Relaxed crystal structures

V5Ge3 (P63/mcm), no spin, relaxed in r2SCAN:
{"group": "P6_3/mcm", "cell": {"a": 7.224, "c": 4.895}, "sites": [["V", "4d", "1/3", "2/3", 0], ["V", "6g", 0.2443, 0, 0.25], ["Ge", "6g", 0.6079, 0, 0.25]]}

Mg2Hf3Ge3 (P63/mcm), relaxed in r2SCAN:
{"group": "P6_3/mcm", "cell": {"a": 7.853, "c": 5.572}, "sites": [["Mg", "4d", "1/3", "2/3", 0], ["Hf", "6g", 0.2446, 0, 0.25], ["Ge", "6g", 0.6064, 0, 0.25]]}

Ni5Ge3 (P63/mcm), relaxed in r2SCAN:
{"group": "P6_3/mcm", "cell": {"a": 6.851, "c": 4.83}, "sites": [["Ni", "4d", "1/3", "2/3", 0], ["Ni", "6g", 0.2698, 0, 0.25], ["Ge", "6g", 0.6201, 0, 0.25]]}

Ti3Re2Ge3 (P63/mcm), relaxed in PBEsol:
{"group": "P6_3/mcm", "cell": {"a": 7.429, "c": 5.097}, "sites": [["Re", "4d", "1/3", "2/3", 0], ["Ti", "6g", 0.2499, 0, 0.25], ["Ge", "6g", 0.6123, 0, 0.25]]}

Sc3Re2Ge3 (P63/mcm), relaxed in r2SCAN:
{"group": "P6_3/mcm", "cell": {"a": 7.732, "c": 5.246}, "sites": [["Re", "4d", "1/3", "2/3", 0], ["Sc", "6g", 0.2536, 0, 0.25], ["Ge", "6g", 0.6092, 0, 0.25]]}

Mo2Mn3Ge3 (P63/mcm), relaxed in r2SCAN:
{"group": "P6_3/mcm", "cell": {"a": 7.406, "c": 5.199}, "sites": [["Mo", "4d", "1/3", "2/3", 0], ["Mn", "6g", 0.2501, 0, 0.25], ["Ge", "6g", 0.615, 0, 0.25]]}

V2Fe3Ge3 (P-31m), relaxed in r2SCAN:
{"group": "P-31m", "cell": {"a": 7.135, "c": 5.109}, "sites": [["V", "2c", "1/3", "2/3", 0], ["V", "2d", "1/3", "2/3", 0.5], ["Fe", "6k", 0.2212, 0, 0.199], ["Ge", "6k", 0.4006, 0, 0.7443]]}

V2Mn3Ge3 (P63/mcm), relaxed in r2SCAN:
{"group": "P6_3/mcm", "cell": {"a": 7.295, "c": 5.053}, "sites": [["V", "4d", "1/3", "2/3", 0], ["Mn", "6g", 0.2452, 0, 0.25], ["Ge", "6g", 0.6077, 0, 0.25]]}

Mn3Be2Ge3 (Cmcm), relaxed in r2SCAN:
{"group": "Cmcm", "cell": {"a": 12.925, "b": 6.824, "c": 4.886}, "sites": [["Mn", "4c", 0, 0.2075, 0.25], ["Mn", "8g", 0.1304, 0.8538, 0.25], ["Be", "8e", 0.3381, 0, 0], ["Ge", "4c", 0, 0.5958, 0.25], ["Ge", "8g", 0.1946, 0.1929, 0.25]]}

V3Mo2Ge3 (P63/mcm), relaxed in PBEsol:
{"group": "P6_3/mcm", "cell": {"a": 7.283, "c": 5.058}, "sites": [["Mo", "4d", "1/3", "2/3", 0], ["V", "6g", 0.2334, 0, 0.25], ["Ge", "6g", 0.613, 0, 0.25]]}
